Relaxed structures from a DFT study of the Σ19 (32-50)[0001] symmetric tilt grain boundary in hcp Zr

They can include metastable forms and reference structures, such as a clean host or a free molecule. Learned potentials proposed many of the starting structures, and made any amorphous part.

One form of the boundary (Zr82), relaxed in r2SCAN:
82
Lattice="5.154 0 0 0 14.145 0 0 0 26.2296" pbc="T T T"
Zr 1.318 13.3 0.115
Zr 3.854 3.377 1.228
Zr 1.278 5.067 1.228
Zr 3.863 8.825 1.303
Zr 1.275 10.547 1.327
Zr 3.971 0.471 1.543
Zr 1.314 2.176 2.901
Zr 3.867 6.057 2.896
Zr 1.293 7.781 2.904
Zr 3.826 11.676 2.924
Zr 1.222 13.303 3.066
Zr 3.866 0.45 4.53
Zr 3.866 3.345 4.53
Zr 1.289 5.007 4.53
Zr 3.866 8.832 4.53
Zr 1.289 10.531 4.53
Zr 1.355 13.303 5.994
Zr 3.905 11.676 6.136
Zr 1.263 2.176 6.159
Zr 3.864 6.057 6.164
Zr 1.284 7.781 6.156
Zr 3.76 0.471 7.517
Zr 1.302 10.547 7.733
Zr 3.877 3.377 7.832
Zr 1.299 5.067 7.832
Zr 3.868 8.825 7.758
Zr 1.259 13.3 8.945
Zr 3.861 11.6 9.347
Zr 1.303 2.176 9.399
Zr 3.873 6.136 9.477
Zr 1.294 7.911 9.457
Zr 3.889 0.365 10.355
Zr 1.29 10.764 11.04
Zr 3.867 3.381 11.135
Zr 1.291 5.143 11.088
Zr 3.868 9.002 11.087
Zr 1.312 13.78 11.82
Zr 3.871 6.234 12.718
Zr 1.296 8.009 12.697
Zr 1.284 2.545 12.827
Zr 3.88 11.969 12.776
Zr 3.836 0.845 13.23
Zr 3.876 9.078 14.343
Zr 1.3 10.768 14.342
Zr 3.879 3.598 14.441
Zr 1.291 5.32 14.417
Zr 1.183 13.674 14.658
Zr 1.328 2.469 16.039
Zr 3.861 6.364 16.019
Zr 1.287 8.088 16.011
Zr 3.84 11.969 16.016
Zr 3.932 0.842 16.18
Zr 3.866 3.614 17.645
Zr 1.289 5.313 17.645
Zr 3.866 9.138 17.645
Zr 1.289 10.8 17.645
Zr 1.289 13.695 17.645
Zr 3.799 0.842 19.109
Zr 1.249 2.469 19.251
Zr 3.87 6.364 19.271
Zr 1.29 8.088 19.279
Zr 3.891 11.969 19.274
Zr 1.394 13.674 20.632
Zr 3.852 3.598 20.848
Zr 1.286 5.32 20.872
Zr 3.855 9.078 20.947
Zr 1.277 10.768 20.947
Zr 3.895 0.845 22.06
Zr 1.293 2.545 22.462
Zr 3.851 11.969 22.514
Zr 3.86 6.234 22.572
Zr 1.281 8.009 22.592
Zr 1.265 13.78 23.47
Zr 3.864 3.381 24.155
Zr 1.286 5.143 24.201
Zr 3.863 9.002 24.203
Zr 1.287 10.764 24.249
Zr 3.842 0.365 24.934
Zr 3.858 6.136 25.812
Zr 1.283 7.911 25.833
Zr 1.274 2.176 25.891
Zr 3.87 11.6 25.942

One form of the boundary (Zr86), relaxed in r2SCAN:
86
Lattice="5.154 0 0 0 14.145 0 0 0 27.8096" pbc="T T T"
Zr 1.289 10.695 0.111
Zr 3.866 12.532 0.36
Zr 1.289 1.996 0.655
Zr 3.866 3.817 1.18
Zr 1.289 7.666 1.527
Zr 3.866 9.577 1.621
Zr 1.289 13.242 2.139
Zr 3.866 0.903 2.329
Zr 1.289 4.568 2.847
Zr 3.866 6.479 2.942
Zr 1.289 10.328 3.288
Zr 3.866 12.149 3.813
Zr 1.289 1.613 4.109
Zr 3.866 3.45 4.358
Zr 1.289 7.28 4.619
Zr 3.866 9.181 4.705
Zr 1.289 12.871 5.617
Zr 3.866 0.519 5.777
Zr 1.289 4.279 6.001
Zr 3.866 6.107 6.046
Zr 1.289 9.914 6.313
Zr 1.289 1.404 7.464
Zr 3.866 3.216 7.55
Zr 3.866 11.729 7.492
Zr 1.289 6.988 7.693
Zr 3.866 8.711 7.714
Zr 3.866 0.458 9.187
Zr 1.289 4.105 9.187
Zr 3.866 5.903 9.187
Zr 1.289 10.039 9.187
Zr 1.289 12.904 9.187
Zr 1.289 6.988 10.68
Zr 3.866 8.711 10.659
Zr 3.866 3.216 10.823
Zr 1.289 1.404 10.909
Zr 3.866 11.729 10.881
Zr 1.289 9.914 12.06
Zr 3.866 6.107 12.327
Zr 1.289 4.279 12.372
Zr 3.866 0.519 12.596
Zr 1.289 12.871 12.756
Zr 3.866 9.181 13.668
Zr 1.289 7.28 13.754
Zr 3.866 3.45 14.015
Zr 1.289 1.613 14.264
Zr 3.866 12.149 14.56
Zr 1.289 10.328 15.085
Zr 3.866 6.479 15.431
Zr 1.289 4.568 15.526
Zr 3.866 0.903 16.044
Zr 1.289 13.242 16.234
Zr 1.289 7.666 16.846
Zr 3.866 9.577 16.752
Zr 3.866 3.817 17.193
Zr 1.289 1.996 17.718
Zr 3.866 12.532 18.014
Zr 1.289 10.695 18.263
Zr 3.866 6.865 18.524
Zr 1.289 4.964 18.61
Zr 3.866 1.274 19.521
Zr 1.289 13.626 19.682
Zr 3.866 9.866 19.906
Zr 1.289 8.038 19.951
Zr 3.866 4.231 20.217
Zr 1.289 2.416 21.397
Zr 3.866 12.741 21.369
Zr 1.289 10.929 21.455
Zr 1.289 5.434 21.619
Zr 3.866 7.157 21.598
Zr 3.866 1.241 23.091
Zr 3.866 4.106 23.091
Zr 1.289 8.242 23.091
Zr 3.866 10.04 23.091
Zr 1.289 13.687 23.091
Zr 1.289 5.434 24.564
Zr 3.866 7.157 24.585
Zr 1.289 10.929 24.728
Zr 1.289 2.416 24.786
Zr 3.866 12.741 24.814
Zr 3.866 4.231 25.965
Zr 1.289 8.038 26.232
Zr 3.866 9.866 26.277
Zr 1.289 13.626 26.5
Zr 3.866 1.274 26.661
Zr 1.289 4.964 27.573
Zr 3.866 6.865 27.659

One form of the boundary (Zr80), relaxed in r2SCAN:
80
Lattice="5.154 0 0 0 14.145 0 0 0 25.6573" pbc="T T T"
Zr 2.577 5.292 0.571
Zr 0 7.148 1.056
Zr 0 12.721 1.145
Zr 2.577 10.778 1.269
Zr 2.577 2.168 1.577
Zr 0 3.957 1.905
Zr 0 9.889 2.682
Zr 2.577 13.483 2.818
Zr 0 1.223 3.244
Zr 2.577 7.927 3.153
Zr 2.577 4.529 3.457
Zr 0 6.255 4.055
Zr 0 12.666 4.335
Zr 2.577 10.722 4.645
Zr 2.577 1.76 4.812
Zr 0 8.833 5.4
Zr 0 3.649 5.567
Zr 2.577 5.594 5.877
Zr 2.577 13.328 6.158
Zr 0 11.602 6.755
Zr 2.577 8.296 6.968
Zr 0 0.854 7.059
Zr 0 6.411 7.394
Zr 2.577 2.816 7.53
Zr 2.577 11.029 8.307
Zr 0 9.24 8.635
Zr 0 3.706 8.943
Zr 2.577 5.648 9.067
Zr 2.577 0.076 9.156
Zr 0 12.364 9.642
Zr 2.577 8.481 10.225
Zr 0 6.645 10.629
Zr 0 1.137 10.669
Zr 2.577 3.042 10.79
Zr 2.577 11.565 11.332
Zr 0 9.653 11.709
Zr 0 4.031 12.251
Zr 2.577 0.428 12.412
Zr 2.577 5.935 12.372
Zr 0 12.737 12.816
Zr 2.577 8.853 13.399
Zr 0 6.997 13.885
Zr 0 1.424 13.974
Zr 2.577 3.367 14.097
Zr 2.577 11.977 14.406
Zr 0 10.188 14.734
Zr 0 4.256 15.51
Zr 2.577 0.662 15.647
Zr 2.577 6.218 15.982
Zr 0 12.922 16.073
Zr 2.577 9.616 16.286
Zr 0 7.89 16.883
Zr 0 1.479 17.164
Zr 2.577 3.423 17.474
Zr 2.577 12.385 17.641
Zr 0 5.312 18.229
Zr 0 10.496 18.396
Zr 2.577 8.551 18.706
Zr 2.577 0.817 18.986
Zr 0 2.543 19.584
Zr 2.577 5.849 19.797
Zr 0 13.291 19.887
Zr 0 7.734 20.223
Zr 2.577 11.329 20.359
Zr 2.577 3.116 21.135
Zr 0 4.905 21.464
Zr 0 10.439 21.772
Zr 2.577 8.497 21.896
Zr 2.577 14.069 21.985
Zr 0 1.781 22.47
Zr 2.577 5.664 23.054
Zr 0 7.5 23.458
Zr 0 13.008 23.497
Zr 2.577 11.103 23.618
Zr 2.577 2.58 24.161
Zr 0 4.492 24.537
Zr 0 10.114 25.08
Zr 2.577 8.21 25.201
Zr 2.577 13.717 25.241
Zr 0 1.408 25.645

One form of the boundary (Zr80), relaxed in r2SCAN:
80
Lattice="5.154 0 0 0 14.145 0 0 0 25.7286" pbc="T T T"
Zr 3.604 10.388 0.398
Zr 1.066 12.249 0.486
Zr 3.643 1.896 0.739
Zr 1.027 3.757 0.827
Zr 3.552 7.465 1.426
Zr 1.04 9.286 1.973
Zr 1.085 0.744 2.215
Zr 3.658 13.046 2.195
Zr 3.574 4.508 2.476
Zr 0.876 6.325 3.094
Zr 3.634 10.121 3.645
Zr 1.108 11.969 3.713
Zr 3.695 1.526 3.925
Zr 1.011 3.347 3.949
Zr 3.35 7.303 4.708
Zr 1.079 9.108 5.296
Zr 1.213 0.427 5.447
Zr 3.781 12.711 5.445
Zr 3.426 4.297 5.498
Zr 0.267 6.214 6.255
Zr 3.866 1.366 7.045
Zr 1.289 3.161 7.045
Zr 3.866 9.725 7.045
Zr 1.289 11.738 7.045
Zr 2.31 6.214 7.835
Zr 1.364 0.427 8.642
Zr 4.305 4.297 8.591
Zr 3.95 12.711 8.644
Zr 1.498 9.108 8.793
Zr 4.381 7.303 9.381
Zr 1.566 3.347 10.14
Zr 4.036 1.526 10.165
Zr 4.097 10.121 10.444
Zr 1.469 11.969 10.376
Zr 1.701 6.325 10.995
Zr 4.157 4.508 11.614
Zr 1.492 0.744 11.874
Zr 4.073 13.046 11.894
Zr 1.537 9.286 12.116
Zr 4.179 7.465 12.664
Zr 4.088 1.896 13.35
Zr 1.55 3.757 13.262
Zr 1.511 12.249 13.604
Zr 4.127 10.388 13.691
Zr 1.602 6.68 14.29
Zr 4.114 4.859 14.838
Zr 1.496 1.099 15.06
Zr 4.069 13.401 15.079
Zr 1.58 9.637 15.34
Zr 4.278 7.82 15.958
Zr 1.52 4.024 16.51
Zr 4.046 2.176 16.577
Zr 4.143 10.798 16.814
Zr 1.459 12.619 16.789
Zr 1.804 6.842 17.573
Zr 4.075 5.037 18.161
Zr 1.373 1.434 18.309
Zr 3.941 13.718 18.312
Zr 1.728 9.848 18.363
Zr 4.887 7.931 19.119
Zr 3.866 2.407 19.909
Zr 1.289 4.42 19.909
Zr 3.866 10.984 19.909
Zr 1.289 12.779 19.909
Zr 2.844 7.931 20.699
Zr 1.204 1.434 21.509
Zr 0.849 9.848 21.455
Zr 3.79 13.718 21.506
Zr 3.656 5.037 21.657
Zr 0.773 6.842 22.245
Zr 3.588 10.798 23.004
Zr 1.118 12.619 23.029
Zr 3.685 2.176 23.241
Zr 1.057 4.024 23.308
Zr 3.453 7.82 23.86
Zr 0.997 9.637 24.478
Zr 3.662 13.401 24.738
Zr 1.081 1.099 24.758
Zr 3.617 4.859 24.98
Zr 0.975 6.68 25.528

The cleaved cell (Zr86, net moment 3.2 μB), relaxed in r2SCAN:
86
Lattice="5.154 0 0 0 14.145 0 0 0 40.8096" pbc="T T F"
Zr 1.289 9.06 6.791
Zr 3.866 11 6.978
Zr 3.866 2.88 7.653
Zr 1.289 6.115 7.889
Zr 3.866 8.02 8.142
Zr 1.289 11.733 8.553
Zr 3.866 13.654 8.661
Zr 1.289 3.262 9.271
Zr 3.866 5.115 9.439
Zr 1.289 8.742 9.81
Zr 3.866 10.688 10.009
Zr 1.289 0.246 10.319
Zr 3.866 2.09 10.616
Zr 1.289 5.862 11.093
Zr 3.866 7.736 11.347
Zr 1.289 11.397 11.706
Zr 3.866 13.292 11.845
Zr 1.289 2.839 12.342
Zr 3.866 4.705 12.589
Zr 1.289 8.457 13.021
Zr 3.866 10.335 13.219
Zr 1.289 14.02 13.587
Zr 3.866 1.749 13.872
Zr 1.289 5.462 14.301
Zr 3.866 7.338 14.517
Zr 1.289 11.05 14.94
Zr 3.866 12.92 15.134
Zr 1.289 2.479 15.573
Zr 3.866 4.353 15.809
Zr 1.289 8.067 16.242
Zr 3.866 9.939 16.447
Zr 1.289 13.657 16.857
Zr 3.866 1.373 17.09
Zr 1.289 5.086 17.526
Zr 3.866 6.954 17.74
Zr 1.289 10.682 18.167
Zr 3.866 12.543 18.376
Zr 1.289 2.114 18.805
Zr 3.866 3.974 19.032
Zr 1.289 7.699 19.454
Zr 3.866 9.564 19.667
Zr 1.289 13.286 20.095
Zr 3.866 0.998 20.314
Zr 1.289 4.72 20.746
Zr 3.866 6.584 20.953
Zr 1.289 10.308 21.383
Zr 3.866 12.168 21.609
Zr 1.289 1.741 22.033
Zr 3.866 3.605 22.248
Zr 1.289 7.329 22.667
Zr 3.866 9.195 22.891
Zr 1.289 12.913 23.327
Zr 3.866 0.627 23.54
Zr 1.289 4.346 23.965
Zr 3.866 6.217 24.168
Zr 1.289 9.938 24.604
Zr 3.866 11.802 24.847
Zr 1.289 1.369 25.264
Zr 3.866 3.24 25.472
Zr 1.289 6.952 25.878
Zr 3.866 8.831 26.118
Zr 1.289 12.532 26.569
Zr 3.866 0.258 26.781
Zr 1.289 3.971 27.197
Zr 3.866 5.856 27.393
Zr 1.289 9.559 27.815
Zr 3.866 11.435 28.116
Zr 1.289 0.978 28.498
Zr 3.866 2.854 28.7
Zr 1.289 6.599 29.093
Zr 3.866 8.482 29.354
Zr 1.289 12.141 29.814
Zr 3.866 14.047 30.033
Zr 1.289 3.587 30.389
Zr 3.866 5.489 30.572
Zr 1.289 9.242 31.06
Zr 3.866 11.123 31.397
Zr 1.289 0.697 31.702
Zr 3.866 2.513 31.899
Zr 1.289 6.188 32.237
Zr 3.866 8.047 32.425
Zr 1.289 11.68 32.926
Zr 3.866 13.887 33.148
Zr 1.289 3.139 33.484
Zr 3.866 5.353 33.716
Zr 1.289 8.469 34.019

The cleaved cell (Zr86, net moment 2.3 μB), relaxed in r2SCAN:
86
Lattice="5.154 0 0 0 14.145 0 0 0 40.8096" pbc="T T F"
Zr 1.278 9.176 6.54
Zr 3.854 11.112 6.75
Zr 1.278 6.39 7.628
Zr 3.855 8.129 7.893
Zr 1.277 11.812 8.309
Zr 3.855 13.648 8.444
Zr 1.278 3.139 8.849
Zr 3.854 5.101 9.074
Zr 1.277 8.849 9.592
Zr 3.854 10.722 9.782
Zr 1.278 0.324 10.155
Zr 3.854 2.128 10.345
Zr 1.277 5.824 10.716
Zr 3.854 7.701 11.023
Zr 1.277 11.442 11.477
Zr 3.854 13.306 11.613
Zr 1.277 2.895 12.036
Zr 3.854 4.765 12.28
Zr 1.277 8.445 12.726
Zr 3.854 10.32 12.94
Zr 1.277 14.063 13.362
Zr 3.854 1.777 13.549
Zr 1.278 5.489 13.981
Zr 3.855 7.353 14.234
Zr 1.277 11.064 14.661
Zr 3.854 12.935 14.853
Zr 1.277 2.511 15.276
Zr 3.854 4.373 15.489
Zr 1.277 8.088 15.95
Zr 3.854 9.96 16.17
Zr 1.277 13.674 16.584
Zr 3.854 1.393 16.78
Zr 1.277 5.109 17.217
Zr 3.853 6.972 17.45
Zr 1.278 10.699 17.885
Zr 3.854 12.562 18.094
Zr 1.278 2.13 18.515
Zr 3.854 3.992 18.719
Zr 1.278 7.717 19.165
Zr 3.855 9.579 19.387
Zr 1.276 13.299 19.823
Zr 3.853 1.013 20.018
Zr 1.278 4.736 20.44
Zr 3.856 6.599 20.664
Zr 1.278 10.322 21.104
Zr 3.853 12.179 21.329
Zr 1.274 1.754 21.753
Zr 3.853 3.619 21.932
Zr 1.279 7.344 22.378
Zr 3.856 9.206 22.609
Zr 1.27 12.921 23.058
Zr 3.849 0.632 23.244
Zr 1.277 4.359 23.653
Zr 3.86 6.227 23.875
Zr 1.277 9.947 24.324
Zr 3.85 11.807 24.567
Zr 1.269 1.367 24.989
Zr 3.853 3.244 25.129
Zr 1.287 6.963 25.59
Zr 3.862 8.835 25.828
Zr 1.271 12.533 26.311
Zr 3.839 0.254 26.488
Zr 1.286 3.97 26.86
Zr 3.871 5.848 27.081
Zr 1.282 9.558 27.545
Zr 3.847 11.431 27.839
Zr 1.234 0.983 28.259
Zr 3.859 2.867 28.321
Zr 1.312 6.574 28.796
Zr 3.869 8.439 29.047
Zr 1.244 12.161 29.599
Zr 3.748 14.048 29.73
Zr 1.321 3.557 30.028
Zr 3.926 5.44 30.305
Zr 1.297 9.202 30.758
Zr 3.831 11.061 31.054
Zr 3.864 2.492 31.48
Zr 1.041 0.598 31.729
Zr 1.435 6.181 31.937
Zr 3.965 8.037 32.134
Zr 1.234 11.562 32.689
Zr 3.563 13.759 32.832
Zr 1.604 3.367 33.228
Zr 4.114 5.188 33.508
Zr 1.386 8.386 33.747
Zr 4.468 2.011 34.269

The cleaved cell (Zr86, net moment 1.7 μB), relaxed in r2SCAN under constraints:
86
Lattice="5.154 0 0 0 14.145 0 0 0 40.8096" pbc="T T F"
Zr 3.866 8.818 6.955
Zr 1.289 6.753 7.055
Zr 3.866 3.346 7.389
Zr 1.289 1.226 7.754
Zr 3.866 11.701 8.032
Zr 1.289 9.85 8.238
Zr 3.866 6.077 8.679
Zr 1.289 4.311 8.823
Zr 3.866 0.57 9.315
Zr 1.289 12.917 9.48
Zr 3.866 9.203 10.005
Zr 1.289 7.296 10.066
Zr 3.866 3.504 10.456
Zr 1.289 1.662 10.878
Zr 3.866 12.129 11.196
Zr 1.289 10.266 11.442
Zr 3.866 6.523 11.819
Zr 1.289 4.631 11.961
Zr 3.866 0.919 12.561
Zr 1.289 13.242 12.686
Zr 3.866 9.577 13.204
Zr 1.289 7.666 13.298
Zr 3.866 3.817 13.645
Zr 1.289 1.996 14.17
Zr 3.866 12.532 14.465
Zr 1.289 10.695 14.714
Zr 3.866 6.865 14.976
Zr 1.289 4.964 15.062
Zr 3.866 1.274 15.973
Zr 1.289 13.626 16.134
Zr 1.289 8.038 16.403
Zr 3.866 9.866 16.358
Zr 3.866 4.231 16.669
Zr 1.289 2.416 17.849
Zr 3.866 12.741 17.821
Zr 1.289 10.929 17.907
Zr 3.866 7.157 18.05
Zr 1.289 5.434 18.071
Zr 3.866 1.241 19.543
Zr 3.866 4.106 19.543
Zr 1.289 8.242 19.543
Zr 3.866 10.04 19.543
Zr 1.289 13.687 19.543
Zr 1.289 5.434 21.016
Zr 3.866 7.157 21.037
Zr 1.289 2.416 21.238
Zr 1.289 10.929 21.18
Zr 3.866 12.741 21.266
Zr 3.866 4.231 22.417
Zr 1.289 8.038 22.684
Zr 3.866 9.866 22.728
Zr 1.289 13.626 22.952
Zr 3.866 1.274 23.113
Zr 1.289 4.964 24.025
Zr 3.866 6.865 24.111
Zr 1.289 10.695 24.372
Zr 3.866 12.532 24.621
Zr 1.289 1.996 24.917
Zr 3.866 3.817 25.441
Zr 1.289 7.666 25.788
Zr 3.866 9.577 25.883
Zr 1.289 13.242 26.4
Zr 3.866 0.924 26.556
Zr 1.289 4.612 27.105
Zr 3.866 6.54 27.257
Zr 1.289 10.268 27.637
Zr 3.866 12.127 27.916
Zr 1.289 1.682 28.269
Zr 3.866 3.536 28.628
Zr 1.289 7.266 28.97
Zr 3.866 9.16 29.149
Zr 1.289 12.836 29.628
Zr 3.866 0.584 29.839
Zr 1.289 4.255 30.28
Zr 3.866 6.177 30.433
Zr 1.289 9.919 30.881
Zr 3.866 11.798 31.183
Zr 1.289 1.377 31.518
Zr 3.866 3.188 31.786
Zr 1.289 6.865 32.103
Zr 3.866 8.74 32.248
Zr 1.289 12.348 32.74
Zr 3.866 0.394 32.959
Zr 1.289 3.8 33.356
Zr 3.866 6.045 33.576
Zr 1.289 9.159 33.855

The cleaved cell (Zr86, net moment 1.8 μB), relaxed in r2SCAN under constraints:
86
Lattice="5.154 0 0 0 14.145 0 0 0 40.8096" pbc="T T F"
Zr 3.865 0.197 6.788
Zr 1.288 12.296 6.97
Zr 3.865 8.98 7.317
Zr 1.288 6.85 7.509
Zr 3.865 3.084 7.789
Zr 1.288 1.261 8.105
Zr 3.865 11.673 8.6
Zr 1.288 9.908 8.776
Zr 3.865 6.18 9.056
Zr 1.288 4.345 9.219
Zr 3.865 0.623 9.833
Zr 1.288 12.887 9.991
Zr 3.865 9.108 10.462
Zr 1.288 7.218 10.597
Zr 3.865 3.573 10.892
Zr 1.288 1.707 11.328
Zr 3.865 12.108 11.721
Zr 1.288 10.266 11.919
Zr 3.865 6.515 12.306
Zr 1.288 4.613 12.46
Zr 3.865 0.937 13.035
Zr 1.288 13.242 13.175
Zr 3.865 9.577 13.693
Zr 1.288 7.666 13.787
Zr 3.865 3.817 14.134
Zr 1.288 1.996 14.659
Zr 3.865 12.532 14.955
Zr 1.288 10.695 15.204
Zr 3.865 6.865 15.465
Zr 1.288 4.964 15.551
Zr 3.865 1.274 16.462
Zr 1.288 13.626 16.623
Zr 3.865 9.866 16.847
Zr 1.288 8.038 16.892
Zr 3.865 4.231 17.158
Zr 1.288 2.416 18.338
Zr 3.865 12.741 18.31
Zr 1.288 10.929 18.396
Zr 3.865 7.157 18.539
Zr 1.288 5.434 18.56
Zr 3.865 1.241 20.032
Zr 3.865 4.106 20.032
Zr 1.288 8.242 20.032
Zr 3.865 10.04 20.032
Zr 1.288 13.687 20.032
Zr 1.288 5.434 21.505
Zr 3.865 7.157 21.526
Zr 1.288 2.416 21.727
Zr 1.288 10.929 21.669
Zr 3.865 12.741 21.755
Zr 3.865 4.231 22.906
Zr 1.288 8.038 23.173
Zr 3.865 9.866 23.218
Zr 1.288 13.626 23.441
Zr 3.865 1.274 23.602
Zr 1.288 4.964 24.514
Zr 3.865 6.865 24.6
Zr 1.288 10.695 24.861
Zr 3.865 12.532 25.11
Zr 1.288 1.996 25.406
Zr 3.865 3.817 25.931
Zr 1.288 7.666 26.277
Zr 3.865 9.577 26.372
Zr 1.288 13.242 26.89
Zr 3.865 0.916 27.051
Zr 1.288 4.597 27.58
Zr 3.865 6.499 27.745
Zr 1.288 10.278 28.044
Zr 3.865 12.125 28.48
Zr 1.288 1.687 28.782
Zr 3.865 3.527 29.122
Zr 1.288 7.245 29.457
Zr 3.865 9.157 29.527
Zr 1.288 12.927 30.166
Zr 3.865 0.561 30.358
Zr 1.288 4.274 30.733
Zr 3.865 6.153 30.954
Zr 1.288 9.923 31.125
Zr 3.865 11.716 31.762
Zr 1.288 1.389 32.014
Zr 3.865 3.237 32.305
Zr 1.288 7.015 32.628
Zr 3.865 8.739 32.602
Zr 1.288 3.979 33.775
Zr 1.288 9.951 33.848
Zr 3.865 5.998 34.021
